Relaxed structures: Pm-3m Ni3Si(100) on Pm-3m KZnF3(100)

5 cells of Ni3Si(100) on 4 of KZnF3(100), with [02-1] along [010]; the film is strained by +4.3% and +4.3% in the plane and −4.6% along its normal. The learned potential PET-MAD placed the film on the substrate, for up to three pairs of terminations. DFT then relaxed up to 6 Å on each side of the interface, with the rest of the substrate held and the rest of the film rigid, and the same atoms of each slab alone.

The interface (60 F, 20 K, 60 Ni, 20 Si and 20 Zn atoms), relaxed in r2SCAN+rVV10:
180
Lattice="8.0688 0 0 0 8.0688 0 0 0 44.8" pbc="T T F"
F 2.012 2.016 6.603
F 6.047 2.016 6.603
F 2.012 6.05 6.603
F 6.047 6.05 6.603
K 4.032 4.032 6.772
K 8.066 4.032 6.772
K 4.032 8.067 6.772
K 8.066 8.067 6.772
F 2.014 0 8.64
F 6.048 0 8.64
Zn 2.014 2.017 8.596
F 4.032 2.014 8.64
Zn 6.048 2.017 8.596
F 8.066 2.014 8.64
F 2.014 4.034 8.64
F 6.048 4.034 8.64
F 4.032 6.049 8.64
F 8.066 6.049 8.64
Zn 2.014 6.051 8.596
Zn 6.048 6.051 8.596
F 2.016 2.016 10.626
F 6.051 2.016 10.626
F 2.016 6.05 10.626
F 6.051 6.05 10.626
K 4.033 4.03 10.662
K 8.067 4.03 10.662
K 4.033 8.065 10.662
K 8.067 8.065 10.662
F 2.017 0 12.642
F 6.052 0 12.642
F 0 2.017 12.642
Zn 2.017 2.017 12.642
F 4.034 2.017 12.642
Zn 6.052 2.017 12.642
F 2.017 4.034 12.642
F 6.052 4.034 12.642
F 0 6.052 12.642
Zn 2.017 6.052 12.642
F 4.034 6.052 12.642
Zn 6.052 6.052 12.642
K 0 0 14.659
K 4.034 0 14.659
F 2.017 2.017 14.659
F 6.052 2.017 14.659
K 0 4.034 14.659
K 4.034 4.034 14.659
F 2.017 6.052 14.659
F 6.052 6.052 14.659
F 2.017 0 16.676
F 6.052 0 16.676
F 0 2.017 16.676
Zn 2.017 2.017 16.676
F 4.034 2.017 16.676
Zn 6.052 2.017 16.676
F 2.017 4.034 16.676
F 6.052 4.034 16.676
F 0 6.052 16.676
Zn 2.017 6.052 16.676
F 4.034 6.052 16.676
Zn 6.052 6.052 16.676
K 0 0 18.693
K 4.034 0 18.693
F 2.017 2.017 18.693
F 6.052 2.017 18.693
K 0 4.034 18.693
K 4.034 4.034 18.693
F 2.017 6.052 18.693
F 6.052 6.052 18.693
F 2.026 0.002 20.688
F 6.045 0.001 20.683
F 0.001 2.011 20.683
Zn 2.018 2.018 20.716
F 4.034 2.025 20.683
Zn 6.052 2.018 20.723
F 2.01 4.035 20.689
F 6.059 4.036 20.682
F 4.035 6.044 20.688
F 0 6.061 20.688
Zn 2.018 6.053 20.707
Zn 6.052 6.053 20.716
K 4.058 0.016 22.6
K 8.057 0.021 22.6
K 4.051 4.013 22.601
K 8.047 4.022 22.6
F 2.018 2.018 22.74
F 6.052 2.022 22.746
F 2.018 6.055 22.724
F 6.052 6.052 22.741
F 4.016 1.611 24.607
F 0.02 2.429 24.607
F 2.48 4.065 24.643
F 5.643 4.057 24.61
F 0.028 5.593 24.643
F 4.008 6.515 24.644
F 1.557 8.044 24.644
F 6.46 8.053 24.603
Zn 2.018 6.054 24.745
Zn 2.018 2.02 24.802
Zn 6.053 6.056 24.802
Zn 6.053 2.018 24.863
Ni 6.752 0.323 26.741
Ni 4.357 1.321 26.739
Ni 7.75 2.717 26.739
Ni 5.356 3.716 26.737
Ni 2.806 4.354 26.653
Ni 0.319 5.266 26.653
Ni 3.718 6.842 26.653
Ni 1.23 7.753 26.653
Ni 2.019 2.02 27.204
Ni 6.053 6.055 27.204
Si 2.019 6.054 28.158
Si 0.264 1.124 28.311
Ni 6.053 2.022 28.344
Si 3.775 2.917 28.309
Si 6.95 4.299 28.31
Si 5.157 7.81 28.31
Ni 2.867 0.199 28.37
Ni 1.169 3.84 28.37
Ni 4.233 5.206 28.37
Ni 7.874 6.903 28.371
Ni 2.018 2.02 29.856
Ni 6.053 6.054 29.856
Ni 6.835 0.387 29.998
Ni 4.42 1.238 29.998
Ni 7.686 2.802 29.998
Ni 5.27 3.654 29.999
Ni 2.802 4.421 30.066
Ni 0.385 5.27 30.067
Ni 3.652 6.839 30.067
Ni 1.234 7.688 30.067
Ni 2.825 0.406 31.639
Si 0.405 1.213 31.639
Ni 6.053 2.02 31.639
Si 3.632 2.827 31.639
Ni 1.212 3.634 31.639
Si 6.86 4.441 31.639
Ni 4.439 5.248 31.639
Si 2.018 6.055 31.639
Ni 7.667 6.861 31.639
Si 5.246 7.668 31.639
Ni 6.86 0.406 33.288
Ni 4.439 1.213 33.288
Ni 2.018 2.02 33.288
Ni 7.667 2.827 33.288
Ni 5.246 3.634 33.288
Ni 2.825 4.441 33.288
Ni 0.405 5.248 33.288
Ni 6.053 6.055 33.288
Ni 3.632 6.861 33.288
Ni 1.212 7.668 33.288
Ni 2.824 0.407 34.927
Si 0.407 1.213 34.912
Ni 6.052 2.021 34.927
Si 3.635 2.826 34.912
Ni 1.21 3.634 34.927
Si 6.862 4.44 34.912
Ni 4.438 5.248 34.927
Si 2.021 6.054 34.912
Ni 7.665 6.862 34.927
Si 5.249 7.668 34.912
Ni 6.857 0.406 36.576
Ni 4.439 1.213 36.577
Ni 2.016 2.02 36.576
Ni 7.667 2.827 36.577
Ni 5.244 3.634 36.576
Ni 2.825 4.44 36.577
Ni 0.402 5.248 36.576
Ni 6.053 6.054 36.577
Ni 3.63 6.862 36.576
Ni 1.212 7.668 36.577
Si 0.404 1.212 38.106
Si 3.631 2.825 38.106
Si 6.859 4.439 38.106
Si 2.018 6.053 38.106
Si 5.245 7.667 38.106
Ni 2.829 0.408 38.23
Ni 6.056 2.022 38.23
Ni 1.215 3.635 38.23
Ni 4.442 5.249 38.23
Ni 7.67 6.863 38.23

The strained slab of Pm-3m Ni3Si(100) alone (60 Ni and 20 Si atoms), relaxed in r2SCAN+rVV10:
80
Lattice="8.0688 0 0 0 8.0688 0 0 0 25.6" pbc="T T F"
Ni 6.861 0.409 7.11
Ni 4.441 1.214 7.108
Ni 2.022 2.024 7.111
Ni 7.666 2.825 7.104
Ni 5.248 3.639 7.109
Ni 2.825 4.441 7.112
Ni 0.409 5.251 7.107
Ni 6.055 6.053 7.105
Ni 3.633 6.866 7.105
Ni 1.212 7.672 7.11
Si 0.407 1.22 8.588
Si 3.638 2.831 8.588
Si 6.865 4.444 8.586
Si 2.022 6.061 8.587
Si 5.248 7.669 8.587
Ni 2.828 0.408 8.654
Ni 6.054 2.024 8.653
Ni 1.207 3.635 8.653
Ni 4.439 5.255 8.653
Ni 7.664 6.861 8.653
Ni 6.861 0.409 10.274
Ni 4.44 1.215 10.276
Ni 2.016 2.021 10.276
Ni 7.665 2.829 10.278
Ni 5.245 3.637 10.275
Ni 2.825 4.441 10.273
Ni 0.404 5.25 10.276
Ni 6.053 6.056 10.275
Ni 3.632 6.864 10.278
Ni 1.212 7.668 10.273
Ni 2.826 0.408 11.905
Si 0.405 1.215 11.905
Ni 6.053 2.022 11.905
Si 3.633 2.829 11.905
Ni 1.212 3.636 11.905
Si 6.86 4.443 11.905
Ni 4.44 5.25 11.905
Si 2.019 6.056 11.905
Ni 7.667 6.863 11.905
Si 5.247 7.67 11.905
Ni 6.86 0.408 13.554
Ni 4.44 1.215 13.554
Ni 2.019 2.022 13.554
Ni 7.667 2.829 13.554
Ni 5.247 3.636 13.554
Ni 2.826 4.443 13.554
Ni 0.405 5.25 13.554
Ni 6.053 6.056 13.554
Ni 3.633 6.863 13.554
Ni 1.212 7.67 13.554
Ni 2.825 0.409 15.193
Si 0.408 1.214 15.178
Ni 6.052 2.022 15.193
Si 3.635 2.828 15.178
Ni 1.211 3.636 15.193
Si 6.863 4.442 15.178
Ni 4.438 5.25 15.193
Si 2.022 6.056 15.178
Ni 7.666 6.864 15.193
Si 5.249 7.669 15.178
Ni 6.858 0.408 16.842
Ni 4.44 1.215 16.843
Ni 2.017 2.022 16.842
Ni 7.667 2.829 16.843
Ni 5.244 3.636 16.842
Ni 2.826 4.442 16.843
Ni 0.403 5.25 16.842
Ni 6.053 6.056 16.843
Ni 3.63 6.863 16.842
Ni 1.212 7.67 16.843
Si 0.404 1.214 18.372
Si 3.632 2.827 18.372
Si 6.859 4.441 18.372
Si 2.018 6.055 18.372
Si 5.246 7.668 18.372
Ni 2.829 0.41 18.496
Ni 6.057 2.023 18.496
Ni 1.215 3.637 18.496
Ni 4.443 5.251 18.496
Ni 7.67 6.865 18.496

The interface (60 F, 20 K, 60 Ni, 20 Si and 20 Zn atoms), relaxed in r2SCAN+rVV10:
180
Lattice="8.0688 0 0 0 8.0688 0 0 0 44.8" pbc="T T F"
F 2.012 2.016 6.563
F 6.047 2.016 6.563
F 2.012 6.05 6.563
F 6.047 6.05 6.563
K 4.032 4.032 6.731
K 8.066 4.032 6.731
K 4.032 8.067 6.731
K 8.066 8.067 6.731
F 2.014 0 8.6
F 6.048 0 8.6
Zn 2.014 2.017 8.556
F 4.032 2.014 8.599
Zn 6.048 2.017 8.556
F 8.066 2.014 8.599
F 2.014 4.034 8.6
F 6.048 4.034 8.6
F 4.032 6.049 8.599
F 8.066 6.049 8.599
Zn 2.014 6.051 8.556
Zn 6.048 6.051 8.556
F 2.016 2.016 10.586
F 6.051 2.016 10.586
K 4.033 4.03 10.622
K 8.067 4.03 10.622
F 2.016 6.05 10.586
F 6.051 6.05 10.586
K 4.033 8.065 10.622
K 8.067 8.065 10.622
F 2.017 0 12.601
F 6.052 0 12.601
F 0 2.017 12.601
Zn 2.017 2.017 12.601
F 4.034 2.017 12.601
Zn 6.052 2.017 12.601
F 2.017 4.034 12.601
F 6.052 4.034 12.601
F 0 6.052 12.601
Zn 2.017 6.052 12.601
F 4.034 6.052 12.601
Zn 6.052 6.052 12.601
K 0 0 14.619
K 4.034 0 14.619
F 2.017 2.017 14.619
F 6.052 2.017 14.619
K 0 4.034 14.619
K 4.034 4.034 14.619
F 2.017 6.052 14.619
F 6.052 6.052 14.619
F 2.017 0 16.636
F 6.052 0 16.636
F 0 2.017 16.636
Zn 2.017 2.017 16.636
F 4.034 2.017 16.636
Zn 6.052 2.017 16.636
F 2.017 4.034 16.636
F 6.052 4.034 16.636
F 0 6.052 16.636
Zn 2.017 6.052 16.636
F 4.034 6.052 16.636
Zn 6.052 6.052 16.636
K 0 0 18.653
K 4.034 0 18.653
F 2.017 2.017 18.653
F 6.052 2.017 18.653
K 0 4.034 18.653
K 4.034 4.034 18.653
F 2.017 6.052 18.653
F 6.052 6.052 18.653
F 2.018 0.002 20.555
F 4.032 2.035 20.568
F 6.079 4.037 20.622
Zn 6.051 6.067 20.649
F 8.058 6.075 20.611
Zn 2.023 1.996 20.712
Zn 6.045 2.003 20.689
F 8.065 2.019 20.73
F 2.008 4.035 20.7
F 4.039 6.05 20.66
Zn 2.014 6.076 20.685
F 6.058 8.066 20.656
K 4.129 4.026 22.415
K 8.034 4.164 22.456
K 4.072 8.047 22.607
K 8.061 8.044 22.637
F 2.209 1.702 22.739
F 5.77 1.95 22.719
F 6.065 6.056 22.704
F 1.922 6.295 22.7
F 8.004 2.18 23.944
F 2.183 4.011 23.865
F 5.481 3.971 24.564
F 3.923 6.477 24.577
Zn 6.239 2.103 24.746
Zn 1.773 2.271 24.672
F 8.039 5.422 24.724
Zn 2.024 5.725 24.726
Zn 6.002 5.984 24.72
F 6.486 8.005 24.78
F 4.075 1.176 25.205
F 1.261 7.651 25.227
Ni 3.642 6.427 26.662
Ni 6.737 0.712 26.764
Ni 5.392 3.532 26.822
Ni 0.257 4.952 26.796
Si 4.37 1.303 26.888
Si 1.087 7.934 26.909
Ni 1.733 2.221 26.968
Si 2.614 4.394 27.043
Si 7.595 2.821 27.101
Si 5.928 5.924 27.155
Ni 2.78 0.424 28.278
Ni 1.875 6.173 28.349
Ni 7.596 6.924 28.294
Ni 3.574 2.826 28.437
Ni 5.112 7.686 28.36
Ni 0.278 1.218 28.631
Ni 5.932 2.016 28.62
Ni 4.299 5.196 28.59
Ni 1.102 3.708 28.748
Ni 6.773 4.451 28.669
Ni 6.713 0.323 30.139
Ni 1.994 1.969 30.129
Ni 3.491 6.926 30.099
Si 4.312 1.203 30.177
Si 7.532 2.802 30.246
Ni 5.1 3.626 30.196
Si 2.721 4.478 30.22
Ni 0.311 5.419 30.152
Si 5.939 6.114 30.153
Si 1.133 7.674 30.171
Ni 2.713 0.423 31.807
Ni 0.292 1.23 31.807
Ni 5.941 2.037 31.807
Ni 3.52 2.844 31.807
Ni 1.099 3.651 31.807
Ni 6.747 4.457 31.807
Ni 4.327 5.264 31.807
Ni 1.906 6.071 31.807
Ni 7.554 6.878 31.807
Ni 5.134 7.685 31.807
Ni 6.747 0.423 33.457
Si 4.327 1.23 33.457
Ni 1.906 2.037 33.457
Si 7.554 2.844 33.457
Ni 5.134 3.651 33.457
Si 2.713 4.457 33.457
Ni 0.292 5.264 33.457
Si 5.941 6.071 33.457
Ni 3.52 6.878 33.457
Si 1.099 7.685 33.457
Ni 2.711 0.423 35.086
Ni 0.292 1.231 35.086
Ni 5.939 2.037 35.086
Ni 3.519 2.845 35.086
Ni 1.097 3.651 35.086
Ni 6.747 4.458 35.086
Ni 4.325 5.264 35.086
Ni 1.905 6.072 35.086
Ni 7.552 6.878 35.086
Ni 5.133 7.686 35.086
Ni 6.748 0.424 36.707
Ni 1.906 2.038 36.707
Ni 5.134 3.651 36.707
Ni 0.292 5.265 36.707
Ni 3.52 6.879 36.707
Si 4.327 1.23 36.773
Si 7.555 2.844 36.773
Si 2.713 4.458 36.773
Si 5.941 6.071 36.773
Si 1.1 7.685 36.773
Ni 2.713 0.423 38.252
Ni 0.294 1.228 38.252
Ni 5.94 2.037 38.252
Ni 3.521 2.842 38.252
Ni 1.099 3.651 38.252
Ni 6.749 4.456 38.252
Ni 4.326 5.264 38.252
Ni 1.908 6.07 38.252
Ni 7.554 6.878 38.252
Ni 5.135 7.684 38.252

The strained slab of Pm-3m Ni3Si(100) alone (60 Ni and 20 Si atoms), relaxed in r2SCAN+rVV10:
80
Lattice="8.0688 0 0 0 8.0688 0 0 0 25.6" pbc="T T F"
Ni 6.73 0.428 7.093
Ni 1.889 2.042 7.093
Ni 5.117 3.655 7.093
Ni 0.275 5.269 7.093
Ni 3.503 6.883 7.093
Si 4.309 1.235 7.285
Si 7.537 2.849 7.285
Si 2.696 4.462 7.285
Si 5.923 6.076 7.285
Si 1.082 7.69 7.285
Ni 2.696 0.428 8.761
Ni 0.275 1.235 8.761
Ni 5.923 2.042 8.761
Ni 3.503 2.849 8.761
Ni 1.082 3.655 8.761
Ni 6.73 4.462 8.761
Ni 4.309 5.269 8.761
Ni 1.889 6.076 8.761
Ni 7.537 6.883 8.761
Ni 5.116 7.69 8.761
Ni 6.73 0.428 10.391
Ni 1.889 2.042 10.391
Ni 5.116 3.655 10.391
Ni 0.275 5.269 10.391
Ni 3.502 6.883 10.391
Si 4.31 1.235 10.454
Si 7.537 2.849 10.454
Si 2.696 4.462 10.454
Si 5.924 6.076 10.454
Si 1.082 7.69 10.454
Ni 2.696 0.428 12.048
Ni 0.275 1.235 12.048
Ni 5.923 2.042 12.048
Ni 3.503 2.849 12.048
Ni 1.082 3.655 12.048
Ni 6.73 4.462 12.048
Ni 4.309 5.269 12.048
Ni 1.889 6.076 12.048
Ni 7.537 6.883 12.048
Ni 5.116 7.69 12.048
Ni 6.73 0.428 13.697
Si 4.309 1.235 13.697
Ni 1.889 2.042 13.697
Si 7.537 2.849 13.697
Ni 5.116 3.655 13.697
Si 2.696 4.462 13.697
Ni 0.275 5.269 13.697
Si 5.923 6.076 13.697
Ni 3.503 6.883 13.697
Si 1.082 7.69 13.697
Ni 2.694 0.428 15.326
Ni 0.275 1.236 15.327
Ni 5.921 2.042 15.326
Ni 3.502 2.849 15.327
Ni 1.08 3.656 15.326
Ni 6.729 4.463 15.327
Ni 4.308 5.269 15.326
Ni 1.888 6.077 15.327
Ni 7.535 6.883 15.326
Ni 5.116 7.691 15.327
Ni 6.73 0.429 16.948
Ni 1.889 2.042 16.948
Ni 5.117 3.656 16.948
Ni 0.275 5.27 16.948
Ni 3.503 6.884 16.948
Si 4.31 1.235 17.014
Si 7.537 2.849 17.014
Si 2.696 4.463 17.014
Si 5.924 6.076 17.014
Si 1.082 7.69 17.014
Ni 2.695 0.428 18.493
Ni 0.277 1.233 18.493
Ni 5.923 2.042 18.493
Ni 3.504 2.847 18.493
Ni 1.081 3.656 18.493
Ni 6.732 4.461 18.493
Ni 4.309 5.269 18.493
Ni 1.891 6.075 18.493
Ni 7.537 6.883 18.493
Ni 5.118 7.688 18.493

The interface (60 F, 20 K, 60 Ni, 20 Si and 20 Zn atoms), relaxed in r2SCAN+rVV10:
180
Lattice="8.0688 0 0 0 8.0688 0 0 0 46.08" pbc="T T F"
F 4.028 2.02 7.086
F 8.062 2.02 7.086
F 2.008 4.033 7.083
F 6.042 4.033 7.083
F 4.028 6.055 7.086
F 8.062 6.055 7.086
F 2.008 8.067 7.083
F 6.042 8.067 7.083
Zn 2.01 2.018 7.151
Zn 6.044 2.018 7.151
Zn 2.01 6.052 7.151
Zn 6.044 6.052 7.151
K 4.029 -0.001 9.07
K 8.064 -0.001 9.07
F 2.013 2.017 9.138
F 6.048 2.017 9.138
K 4.029 4.034 9.07
K 8.064 4.034 9.07
F 2.013 6.051 9.138
F 6.048 6.051 9.138
F 2.013 0.002 11.15
F 6.047 0.002 11.15
F 4.03 2.017 11.148
F 8.065 2.017 11.148
F 2.013 4.036 11.15
F 6.047 4.036 11.15
F 4.03 6.051 11.148
F 8.065 6.051 11.148
Zn 2.013 2.019 11.153
Zn 6.048 2.019 11.153
Zn 2.013 6.053 11.153
Zn 6.048 6.053 11.153
K 0 0 13.163
K 4.034 0 13.163
F 2.017 2.017 13.163
F 6.052 2.017 13.163
K 0 4.034 13.163
K 4.034 4.034 13.163
F 2.017 6.052 13.163
F 6.052 6.052 13.163
F 2.017 0 15.18
F 6.052 0 15.18
F 0 2.017 15.18
Zn 2.017 2.017 15.18
F 4.034 2.017 15.18
Zn 6.052 2.017 15.18
F 2.017 4.034 15.18
F 6.052 4.034 15.18
F 0 6.052 15.18
Zn 2.017 6.052 15.18
F 4.034 6.052 15.18
Zn 6.052 6.052 15.18
K 0 0 17.198
K 4.034 0 17.198
F 2.017 2.017 17.198
F 6.052 2.017 17.198
K 0 4.034 17.198
K 4.034 4.034 17.198
F 2.017 6.052 17.198
F 6.052 6.052 17.198
F 2.017 0 19.215
F 6.052 0 19.215
F 0 2.017 19.215
Zn 2.017 2.017 19.215
F 4.034 2.017 19.215
Zn 6.052 2.017 19.215
F 2.017 4.034 19.215
F 6.052 4.034 19.215
F 0 6.052 19.215
Zn 2.017 6.052 19.215
F 4.034 6.052 19.215
Zn 6.052 6.052 19.215
K 4.044 0.005 21.192
F 2.058 2.031 21.22
F 6.018 2 21.23
K 4.039 4.031 21.191
K 8.066 4.039 21.19
F 1.975 6.041 21.221
F 6.087 6.072 21.231
K 8.062 8.065 21.192
F 2.018 0 23.141
F 0 2.018 23.1
F 4.034 6.055 23.1
Zn 2.011 2.012 23.236
F 2.018 4.038 23.185
F 6.053 4.038 23.166
Zn 2.024 6.062 23.239
F 6.053 0.002 23.253
F 4.05 2.012 23.256
Zn 6.072 2.03 23.267
Zn 6.032 6.044 23.27
F 8.055 6.061 23.263
K 0.014 0.019 25.003
K 0.052 4.041 24.994
K 3.986 4.025 24.993
K 4.026 8.057 25
F 1.878 1.964 25.224
F 2.161 6.116 25.233
F 6.264 2.124 25.292
F 5.829 5.955 25.294
Ni 6.773 2.476 27.505
Ni 5.292 5.631 27.502
Ni 1.283 1.617 27.573
Ni 2.704 6.486 27.556
Ni 6.033 0.02 27.76
Ni 3.675 0.836 27.836
Ni 4.348 3.222 27.844
Ni 2 4.05 27.849
Ni 7.722 4.893 27.837
Ni 0.32 7.279 27.851
Si 7.662 0.919 29.135
Si 4.398 7.196 29.127
Si 2.731 2.39 29.245
Ni 0.299 3.118 29.218
Si 6.036 4.056 29.154
Ni 3.694 5 29.217
Si 1.27 5.714 29.243
Ni 2.007 0.015 29.257
Ni 5.339 1.665 29.285
Ni 6.72 6.44 29.284
Ni 4.403 3.261 30.834
Ni 1.998 4.054 30.802
Ni 7.663 4.85 30.837
Ni 0.357 7.284 30.844
Ni 6.032 0.019 30.889
Ni 3.639 0.826 30.851
Ni 1.193 1.619 30.904
Ni 6.838 2.457 30.942
Ni 5.226 5.652 30.943
Ni 2.802 6.488 30.91
Ni 1.998 0.02 32.514
Si 7.646 0.827 32.514
Ni 5.226 1.634 32.514
Si 2.805 2.441 32.514
Ni 0.385 3.248 32.514
Si 6.033 4.055 32.514
Ni 3.612 4.861 32.514
Si 1.191 5.668 32.514
Ni 6.84 6.475 32.514
Si 4.419 7.282 32.514
Ni 6.033 0.02 34.163
Ni 3.612 0.827 34.163
Ni 1.191 1.634 34.163
Ni 6.84 2.441 34.163
Ni 4.419 3.248 34.163
Ni 1.998 4.055 34.163
Ni 7.646 4.861 34.163
Ni 5.226 5.668 34.163
Ni 2.805 6.475 34.163
Ni 0.385 7.282 34.163
Ni 1.997 0.021 35.802
Si 7.649 0.826 35.787
Ni 5.224 1.634 35.802
Si 2.808 2.44 35.787
Ni 0.383 3.248 35.802
Si 6.035 4.054 35.787
Ni 3.611 4.862 35.802
Si 1.194 5.668 35.787
Ni 6.838 6.476 35.802
Si 4.422 7.281 35.787
Ni 6.03 0.02 37.451
Ni 3.612 0.827 37.452
Ni 1.189 1.634 37.451
Ni 6.84 2.44 37.452
Ni 4.417 3.248 37.451
Ni 1.998 4.054 37.452
Ni 7.644 4.862 37.451
Ni 5.226 5.668 37.452
Ni 2.803 6.475 37.451
Ni 0.385 7.282 37.452
Si 7.646 0.825 38.981
Si 2.804 2.439 38.981
Si 6.032 4.053 38.981
Si 1.19 5.667 38.981
Si 4.418 7.28 38.981
Ni 2.002 0.022 39.105
Ni 5.229 1.635 39.105
Ni 0.388 3.249 39.105
Ni 3.615 4.863 39.105
Ni 6.843 6.477 39.105
